Relaxed structures from a DFT study of Ga on Ir's site at the 1/2⟨110⟩ 60° dislocation in Ir (Fm-3m)

They can include metastable forms and reference structures, such as a clean host or a free molecule. Learned potentials proposed many of the starting structures, and made any amorphous part.

The defect in the dipole's cell (GaIr629), relaxed in PBEsol with the first 420 atoms held:
630
Lattice="41.2196 0 -0.6772 1.2199 26.5685 0.7014 0 0 8.1259" pbc="T T T"
Ir 29.19 1.041 -0.292
Ir 24.336 1.26 -0.314
Ir 35.643 3.057 -0.193
Ir 30.854 3.17 -0.224
Ir 26.027 3.374 -0.24
Ir 32.51 5.323 -0.163
Ir 27.737 5.492 -0.171
Ir 22.82 5.698 -0.175
Ir 40.429 3.069 -0.131
Ir 37.247 5.254 -0.142
Ir 34.148 7.5 -0.118
Ir 38.822 7.468 -0.115
Ir 29.502 7.641 -0.119
Ir 24.94 7.872 -0.109
Ir 20.484 8.04 -0.073
Ir 26.536 10.019 -0.053
Ir 16.011 7.983 0.024
Ir 21.998 10.23 -0.01
Ir 28.119 12.183 -0.007
Ir 23.564 12.403 0.025
Ir 17.475 10.246 0.074
Ir 19.005 12.484 0.07
Ir 25.146 14.57 0.064
Ir 15.953 14.682 0.139
Ir 20.551 14.695 0.09
Ir 22.118 16.889 0.12
Ir 12.946 10.178 0.213
Ir 14.444 12.432 0.158
Ir 11.351 14.57 0.23
Ir 23.715 19.074 0.159
Ir 25.382 21.24 0.206
Ir 11.497 7.925 0.259
Ir 9.859 12.287 0.304
Ir 27.056 23.379 0.269
Ir 28.732 25.497 0.338
Ir 23.893 25.694 0.313
Ir 8.376 9.992 0.387
Ir 5.27 12.09 0.448
Ir 6.76 14.384 0.36
Ir 2.274 7.549 0.544
Ir 6.922 7.704 0.468
Ir 3.773 9.811 0.503
Ir 2.463 0.949 0.604
Ir 3.997 3.19 0.607
Ir 0.762 5.301 0.563
Ir 5.506 5.436 0.586
Ir 7.292 1.122 0.678
Ir 8.803 3.365 0.669
Ir 10.305 5.602 0.677
Ir 12.145 1.304 0.775
Ir 17.028 1.386 0.948
Ir 13.699 3.519 0.879
Ir 21.9 1.357 1.022
Ir 18.641 3.585 1.041
Ir 26.766 1.15 1.052
Ir 33.252 3.097 1.143
Ir 28.447 3.265 1.122
Ir 23.597 3.489 1.104
Ir 15.245 5.711 1.092
Ir 38.034 3.048 1.187
Ir 34.88 5.274 1.2
Ir 39.614 5.263 1.228
Ir 30.131 5.398 1.186
Ir 25.317 5.599 1.183
Ir 20.22 5.746 1.175
Ir 36.484 7.469 1.239
Ir 41.159 7.496 1.235
Ir 31.819 7.558 1.235
Ir 27.206 7.746 1.238
Ir 18.258 8.008 1.315
Ir 22.705 7.995 1.259
Ir 28.818 9.905 1.289
Ir 24.265 10.141 1.319
Ir 19.733 10.259 1.379
Ir 25.842 12.299 1.363
Ir 21.284 12.469 1.398
Ir 22.851 14.649 1.43
Ir 6.988 25.452 1.382
Ir 13.752 7.978 1.495
Ir 15.216 10.219 1.49
Ir 16.726 12.467 1.462
Ir 13.652 14.636 1.533
Ir 18.251 14.704 1.465
Ir 24.428 16.827 1.468
Ir 15.171 16.891 1.512
Ir 19.802 16.921 1.481
Ir 12.038 19.034 1.535
Ir 26.037 19 1.513
Ir 16.707 19.131 1.51
Ir 21.382 19.122 1.511
Ir 8.789 21.141 1.481
Ir 13.537 21.285 1.504
Ir 18.272 21.353 1.531
Ir 10.291 23.387 1.456
Ir 15.081 23.522 1.514
Ir 11.82 25.629 1.454
Ir 12.154 12.372 1.579
Ir 9.054 14.484 1.645
Ir 10.546 16.768 1.584
Ir 7.398 18.868 1.626
Ir 23.007 21.306 1.554
Ir 24.653 23.467 1.613
Ir 19.867 23.557 1.579
Ir 16.652 25.742 1.564
Ir 21.483 25.749 1.647
Ir 9.222 7.81 1.74
Ir 10.664 10.097 1.656
Ir 7.565 12.187 1.735
Ir 26.309 25.604 1.682
Ir 6.079 9.893 1.807
Ir 1.602 3.119 1.934
Ir 3.131 5.362 1.928
Ir 4.603 7.618 1.871
Ir 4.875 1.031 1.997
Ir 6.399 3.274 1.99
Ir 7.892 5.521 1.958
Ir 9.719 1.218 2.072
Ir 11.224 3.461 2.081
Ir 14.583 1.353 2.225
Ir 19.468 1.397 2.347
Ir 16.165 3.555 2.34
Ir 12.782 5.647 2.277
Ir 29.19 1.041 2.416
Ir 24.336 1.26 2.395
Ir 21.138 3.581 2.435
Ir 35.643 3.057 2.515
Ir 30.854 3.17 2.485
Ir 26.027 3.374 2.469
Ir 32.51 5.323 2.546
Ir 27.737 5.492 2.538
Ir 17.706 5.741 2.507
Ir 22.82 5.698 2.534
Ir 40.429 3.069 2.577
Ir 37.247 5.254 2.567
Ir 34.148 7.5 2.59
Ir 38.822 7.468 2.594
Ir 29.502 7.641 2.589
Ir 24.94 7.872 2.6
Ir 20.484 8.04 2.636
Ir 16.011 7.983 2.732
Ir 26.536 10.019 2.656
Ir 21.998 10.23 2.698
Ir 28.119 12.183 2.702
Ir 23.564 12.403 2.733
Ir 17.475 10.246 2.783
Ir 19.005 12.484 2.778
Ir 25.146 14.57 2.772
Ir 15.953 14.682 2.848
Ir 20.551 14.695 2.799
Ir 17.486 16.921 2.847
Ir 22.118 16.889 2.828
Ir 11.166 21.22 2.848
Ir 7.888 23.301 2.78
Ir 12.688 23.464 2.837
Ir 9.407 25.544 2.772
Ir 12.946 10.178 2.922
Ir 14.444 12.432 2.867
Ir 11.351 14.57 2.938
Ir 12.857 16.839 2.896
Ir 9.711 18.96 2.923
Ir 14.371 19.093 2.871
Ir 19.045 19.142 2.863
Ir 23.715 19.074 2.867
Ir 25.382 21.24 2.915
Ir 15.905 21.333 2.87
Ir 20.639 21.343 2.898
Ir 17.475 23.554 2.904
Ir 14.233 25.7 2.857
Ir 11.497 7.925 2.968
Ir 9.859 12.287 3.013
Ir 8.244 16.68 2.993
Ir 27.056 23.379 2.977
Ir 22.258 23.529 2.953
Ir 28.732 25.497 3.046
Ir 23.893 25.694 3.022
Ir 19.07 25.762 2.969
Ir 8.376 9.992 3.096
Ir 6.76 14.384 3.069
Ir 6.922 7.704 3.177
Ir 3.773 9.811 3.212
Ir 5.27 12.09 3.156
Ir 2.463 0.949 3.312
Ir 3.997 3.19 3.316
Ir 0.762 5.301 3.272
Ir 5.506 5.436 3.295
Ir 2.274 7.549 3.253
Ir 7.292 1.122 3.386
Ir 8.803 3.365 3.377
Ir 10.305 5.602 3.386
Ir 12.145 1.304 3.484
Ir 13.699 3.519 3.587
Ir 17.028 1.386 3.657
Ir 21.9 1.357 3.731
Ir 18.641 3.585 3.749
Ir 26.766 1.15 3.761
Ir 28.447 3.265 3.831
Ir 23.597 3.489 3.813
Ir 15.245 5.711 3.801
Ir 38.034 3.048 3.895
Ir 33.252 3.097 3.852
Ir 34.88 5.274 3.908
Ir 39.614 5.263 3.937
Ir 30.131 5.398 3.894
Ir 25.317 5.599 3.892
Ir 20.22 5.746 3.883
Ir 36.484 7.469 3.947
Ir 41.159 7.496 3.944
Ir 31.819 7.558 3.943
Ir 27.206 7.746 3.947
Ir 18.258 8.008 4.023
Ir 22.705 7.995 3.968
Ir 28.818 9.905 3.998
Ir 24.265 10.141 4.028
Ir 19.733 10.259 4.088
Ir 25.842 12.299 4.071
Ir 21.284 12.469 4.106
Ir 22.851 14.649 4.139
Ir 6.988 25.452 4.091
Ir 13.752 7.978 4.203
Ir 15.216 10.219 4.199
Ir 16.726 12.467 4.17
Ir 13.652 14.636 4.241
Ir 18.251 14.704 4.174
Ir 24.428 16.827 4.177
Ir 15.171 16.891 4.221
Ir 19.802 16.921 4.19
Ir 12.038 19.034 4.244
Ir 26.037 19 4.222
Ir 16.707 19.132 4.218
Ir 21.382 19.122 4.219
Ir 8.789 21.141 4.19
Ir 13.537 21.285 4.213
Ir 18.272 21.353 4.239
Ir 10.291 23.387 4.164
Ir 15.081 23.522 4.222
Ir 11.82 25.629 4.163
Ir 12.154 12.372 4.288
Ir 10.546 16.768 4.292
Ir 7.398 18.868 4.335
Ir 23.007 21.306 4.263
Ir 24.653 23.467 4.322
Ir 19.867 23.557 4.287
Ir 16.652 25.742 4.273
Ir 9.222 7.81 4.449
Ir 10.664 10.097 4.365
Ir 7.565 12.187 4.444
Ir 9.054 14.484 4.353
Ir 26.309 25.604 4.39
Ir 21.483 25.749 4.355
Ir 6.079 9.893 4.516
Ir 1.602 3.119 4.642
Ir 3.131 5.362 4.637
Ir 4.603 7.618 4.579
Ir 4.875 1.031 4.705
Ir 6.399 3.274 4.699
Ir 7.892 5.521 4.667
Ir 9.719 1.218 4.78
Ir 11.224 3.461 4.79
Ir 14.583 1.353 4.933
Ir 16.165 3.555 5.048
Ir 12.782 5.647 4.985
Ir 29.19 1.041 5.125
Ir 24.336 1.26 5.103
Ir 19.468 1.397 5.056
Ir 21.138 3.581 5.144
Ir 35.643 3.057 5.224
Ir 30.854 3.17 5.194
Ir 26.027 3.374 5.178
Ir 27.737 5.492 5.246
Ir 17.706 5.741 5.216
Ir 22.82 5.698 5.243
Ir 40.429 3.069 5.286
Ir 32.51 5.323 5.254
Ir 37.247 5.254 5.275
Ir 34.148 7.5 5.299
Ir 38.822 7.468 5.302
Ir 29.502 7.641 5.298
Ir 24.94 7.872 5.308
Ir 20.484 8.04 5.344
Ir 16.011 7.983 5.441
Ir 26.536 10.019 5.365
Ir 21.998 10.23 5.407
Ir 28.119 12.183 5.411
Ir 23.564 12.403 5.442
Ir 17.475 10.246 5.492
Ir 19.005 12.484 5.487
Ir 25.146 14.57 5.481
Ir 20.551 14.695 5.508
Ir 22.118 16.889 5.537
Ir 7.888 23.301 5.489
Ir 12.688 23.464 5.546
Ir 9.407 25.544 5.481
Ir 12.946 10.178 5.63
Ir 14.444 12.432 5.576
Ir 11.351 14.57 5.647
Ir 15.953 14.682 5.556
Ir 12.857 16.839 5.605
Ir 17.486 16.921 5.556
Ir 9.711 18.96 5.631
Ir 14.371 19.093 5.58
Ir 19.045 19.142 5.572
Ir 23.715 19.074 5.576
Ir 11.166 21.22 5.557
Ir 25.382 21.24 5.623
Ir 15.905 21.333 5.579
Ir 20.639 21.343 5.607
Ir 17.475 23.554 5.613
Ir 14.233 25.7 5.565
Ir 11.497 7.925 5.676
Ir 9.859 12.287 5.722
Ir 8.244 16.68 5.702
Ir 27.056 23.379 5.686
Ir 22.258 23.529 5.662
Ir 23.893 25.694 5.73
Ir 19.07 25.762 5.678
Ir 8.376 9.992 5.804
Ir 6.76 14.384 5.778
Ir 28.732 25.497 5.755
Ir 6.922 7.704 5.885
Ir 3.773 9.811 5.921
Ir 5.27 12.09 5.865
Ir 2.463 0.949 6.021
Ir 3.997 3.19 6.024
Ir 0.762 5.301 5.981
Ir 5.506 5.436 6.003
Ir 2.274 7.549 5.961
Ir 7.292 1.122 6.095
Ir 8.803 3.365 6.086
Ir 10.305 5.602 6.094
Ir 12.145 1.304 6.192
Ir 13.699 3.519 6.296
Ir 17.028 1.386 6.366
Ir 21.9 1.357 6.439
Ir 26.766 1.15 6.47
Ir 28.447 3.265 6.539
Ir 23.597 3.489 6.521
Ir 18.641 3.585 6.458
Ir 15.245 5.711 6.509
Ir 38.034 3.048 6.604
Ir 33.252 3.097 6.561
Ir 34.88 5.274 6.617
Ir 39.614 5.263 6.645
Ir 30.131 5.398 6.603
Ir 25.317 5.599 6.6
Ir 20.22 5.746 6.592
Ir 36.484 7.469 6.656
Ir 41.159 7.496 6.652
Ir 31.819 7.558 6.652
Ir 27.206 7.746 6.655
Ir 18.258 8.008 6.732
Ir 22.705 7.995 6.677
Ir 28.818 9.905 6.707
Ir 24.265 10.141 6.737
Ir 19.733 10.259 6.796
Ir 25.842 12.299 6.78
Ir 21.284 12.469 6.815
Ir 22.851 14.649 6.848
Ir 6.988 25.452 6.799
Ir 13.752 7.978 6.912
Ir 15.216 10.219 6.908
Ir 16.726 12.467 6.879
Ir 18.251 14.704 6.882
Ir 24.428 16.827 6.886
Ir 15.171 16.891 6.929
Ir 19.802 16.921 6.899
Ir 26.037 19 6.931
Ir 16.707 19.132 6.927
Ir 21.382 19.122 6.928
Ir 8.789 21.141 6.899
Ir 13.537 21.285 6.922
Ir 18.272 21.353 6.948
Ir 10.291 23.387 6.873
Ir 15.081 23.522 6.931
Ir 11.82 25.629 6.871
Ir 12.154 12.372 6.997
Ir 13.652 14.636 6.95
Ir 10.546 16.768 7.001
Ir 7.398 18.868 7.043
Ir 12.038 19.034 6.952
Ir 23.007 21.306 6.971
Ir 24.653 23.467 7.03
Ir 19.867 23.557 6.996
Ir 16.652 25.742 6.982
Ir 10.664 10.097 7.074
Ir 9.054 14.484 7.062
Ir 26.309 25.604 7.099
Ir 21.483 25.749 7.064
Ir 9.222 7.81 7.158
Ir 6.079 9.893 7.224
Ir 7.565 12.187 7.153
Ir 3.131 5.362 7.346
Ir 4.603 7.618 7.288
Ir 4.875 1.031 7.414
Ir 1.602 3.119 7.351
Ir 6.399 3.274 7.407
Ir 7.892 5.521 7.376
Ir 9.719 1.218 7.489
Ir 11.224 3.461 7.498
Ir 14.583 1.353 7.642
Ir 12.782 5.647 7.694
Ir 19.468 1.397 7.765
Ir 16.165 3.555 7.757
Ir 21.138 3.581 7.852
Ir 17.706 5.741 7.925
Ir 7.888 23.301 8.198
Ir 9.407 25.544 8.19
Ir 12.857 16.839 8.313
Ir 17.486 16.921 8.265
Ir 9.711 18.96 8.34
Ir 14.371 19.093 8.289
Ir 19.045 19.142 8.28
Ir 11.166 21.22 8.266
Ir 15.905 21.333 8.287
Ir 20.639 21.343 8.316
Ir 12.688 23.464 8.254
Ir 17.475 23.554 8.321
Ir 14.233 25.7 8.274
Ir 8.244 16.68 8.411
Ir 22.258 23.529 8.371
Ir 19.07 25.762 8.387
Ir 34.021 0.873 -0.26
Ir 38.846 0.854 -0.191
Ir 35.734 9.691 -0.086
Ir 40.367 9.698 -0.112
Ir 31.113 9.811 -0.073
Ir 37.291 11.901 -0.064
Ir 38.825 14.127 -0.057
Ir 40.327 16.383 -0.077
Ir 41.792 18.631 -0.057
Ir 32.695 11.99 -0.032
Ir 34.265 14.146 0.002
Ir 29.711 14.355 0.037
Ir 35.826 16.314 0.025
Ir 31.298 16.517 0.081
Ir 26.73 16.742 0.108
Ga 37.305 18.631 0.111
Ir 32.894 18.659 0.137
Ir 28.346 18.904 0.157
Ir 35.172 20.874 0.219
Ir 30.176 21.05 0.212
Ir 40.231 20.882 0.272
Ir 36.827 22.996 0.339
Ir 31.896 23.163 0.285
Ir 3.662 16.477 0.443
Ir 38.455 25.211 0.428
Ir 33.593 25.284 0.366
Ir 2.171 14.212 0.514
Ir 41.781 23.072 0.463
Ir 0.671 11.952 0.551
Ir 36.43 0.846 1.121
Ir 31.608 0.944 1.074
Ir 33.419 9.736 1.275
Ir 38.051 9.68 1.259
Ir 34.99 11.917 1.309
Ir 39.592 11.906 1.261
Ir 30.401 12.074 1.334
Ir 36.548 14.118 1.333
Ir 41.102 14.16 1.252
Ir 38.075 16.345 1.328
Ir 2.133 25.278 1.274
Ir 31.987 14.242 1.375
Ir 27.432 14.468 1.405
Ir 33.564 16.406 1.412
Ir 39.516 18.619 1.378
Ir 3.976 20.984 1.355
Ir 5.482 23.21 1.392
Ir 29.019 16.634 1.451
Ir 35.118 18.569 1.479
Ir 30.627 18.787 1.503
Ir 32.629 20.942 1.569
Ir 37.796 20.872 1.617
Ir 27.768 21.152 1.564
Ir 29.47 23.274 1.631
Ir 5.949 16.579 1.71
Ir 34.341 23.052 1.659
Ir 39.33 23.051 1.742
Ir 36.026 25.216 1.748
Ir 31.158 25.388 1.704
Ir 4.466 14.288 1.793
Ir 2.835 18.653 1.847
Ir 40.91 25.244 1.844
Ir 0.049 0.886 1.906
Ir 1.462 9.747 1.894
Ir 2.971 12.011 1.859
Ir 1.38 16.412 1.883
Ir 34.02 0.873 2.449
Ir 1.478 20.938 2.421
Ir 38.848 0.855 2.518
Ir 35.734 9.691 2.623
Ir 40.367 9.702 2.599
Ir 31.113 9.811 2.636
Ir 37.291 11.891 2.643
Ir 40.333 16.382 2.632
Ir 41.797 18.626 2.635
Ir 32.692 11.983 2.677
Ir 38.827 14.12 2.652
Ir 34.267 14.155 2.709
Ir 29.711 14.353 2.745
Ir 35.829 16.353 2.732
Ir 3.046 23.113 2.672
Ir 4.559 25.356 2.695
Ir 31.293 16.511 2.789
Ir 26.73 16.742 2.817
Ir 37.304 18.585 2.84
Ir 32.873 18.651 2.84
Ir 6.395 21.055 2.811
Ir 28.35 18.905 2.867
Ir 35.217 20.872 2.926
Ir 30.173 21.048 2.921
Ir 40.233 20.884 2.98
Ir 31.895 23.161 2.994
Ir 5.101 18.755 3.078
Ir 36.828 23.014 3.051
Ir 38.462 25.215 3.137
Ir 33.592 25.285 3.074
Ir 2.171 14.213 3.222
Ir 3.662 16.478 3.151
Ir 41.776 23.075 3.172
Ir 0.672 11.951 3.259
Ir 36.43 0.847 3.83
Ir 31.607 0.944 3.783
Ir 33.419 9.736 3.984
Ir 38.052 9.677 3.967
Ir 34.991 11.922 4.017
Ir 39.588 11.922 3.97
Ir 30.401 12.074 4.043
Ir 36.546 14.115 4.04
Ir 41.107 14.16 3.959
Ir 38.089 16.337 4.041
Ir 2.131 25.277 3.984
Ir 31.988 14.242 4.084
Ir 27.433 14.468 4.114
Ir 33.56 16.406 4.123
Ir 39.553 18.616 4.097
Ir 3.971 20.981 4.064
Ir 5.479 23.209 4.101
Ir 29.019 16.637 4.161
Ir 35.086 18.576 4.187
Ir 30.648 18.788 4.217
Ir 32.632 20.941 4.274
Ir 37.761 20.857 4.317
Ir 27.767 21.152 4.273
Ir 29.47 23.274 4.34
Ir 5.948 16.579 4.418
Ir 34.334 23.056 4.364
Ir 31.157 25.388 4.412
Ir 4.466 14.288 4.501
Ir 39.315 23.043 4.452
Ir 36.027 25.214 4.456
Ir 0.048 0.886 4.615
Ir 1.462 9.748 4.603
Ir 2.972 12.012 4.568
Ir 1.383 16.407 4.59
Ir 2.814 18.655 4.564
Ir 40.906 25.241 4.554
Ir 1.465 20.938 5.126
Ir 34.02 0.874 5.158
Ir 38.847 0.854 5.227
Ir 35.734 9.691 5.332
Ir 40.366 9.703 5.304
Ir 31.114 9.811 5.345
Ir 40.34 16.379 5.338
Ir 37.291 11.893 5.353
Ir 32.691 11.982 5.384
Ir 38.828 14.115 5.355
Ir 34.265 14.154 5.42
Ir 35.827 16.351 5.449
Ir 41.801 18.628 5.362
Ir 3.044 23.111 5.381
Ir 4.557 25.354 5.404
Ir 29.711 14.354 5.454
Ir 31.293 16.513 5.501
Ir 26.73 16.742 5.525
Ir 37.32 18.543 5.458
Ir 6.395 21.055 5.519
Ir 32.881 18.658 5.574
Ir 28.348 18.904 5.573
Ir 35.187 20.875 5.636
Ir 30.177 21.049 5.628
Ir 40.218 20.88 5.69
Ir 31.897 23.163 5.702
Ir 5.099 18.758 5.782
Ir 36.82 23.014 5.762
Ir 38.458 25.211 5.845
Ir 33.592 25.286 5.78
Ir 2.171 14.212 5.932
Ir 3.662 16.479 5.859
Ir 41.771 23.07 5.88
Ir 0.671 11.952 5.968
Ir 36.43 0.846 6.538
Ir 31.608 0.943 6.492
Ir 33.419 9.736 6.693
Ir 38.051 9.681 6.677
Ir 34.991 11.918 6.723
Ir 39.591 11.908 6.683
Ir 36.548 14.117 6.746
Ir 41.102 14.16 6.671
Ir 38.086 16.34 6.744
Ir 2.129 25.275 6.692
Ir 30.402 12.076 6.752
Ir 31.988 14.243 6.791
Ir 27.432 14.468 6.823
Ir 33.566 16.407 6.833
Ir 39.522 18.621 6.826
Ir 3.979 20.984 6.775
Ir 5.483 23.21 6.809
Ir 29.019 16.635 6.87
Ir 35.146 18.565 6.903
Ir 30.626 18.787 6.927
Ir 37.746 20.839 7.013
Ir 32.634 20.945 6.984
Ir 27.771 21.152 6.981
Ir 29.47 23.274 7.048
Ir 5.948 16.58 7.127
Ir 34.34 23.06 7.073
Ir 31.158 25.387 7.12
Ir 4.465 14.288 7.209
Ir 39.307 23.04 7.162
Ir 36.026 25.217 7.166
Ir 0.045 0.883 7.322
Ir 1.461 9.747 7.311
Ir 2.972 12.011 7.276
Ir 1.381 16.411 7.301
Ir 2.834 18.655 7.271
Ir 40.9 25.235 7.262
Ir 1.471 20.935 7.832
Ir 3.046 23.112 8.089
Ir 4.558 25.356 8.112
Ir 6.397 21.055 8.228
Ir 5.102 18.756 8.495
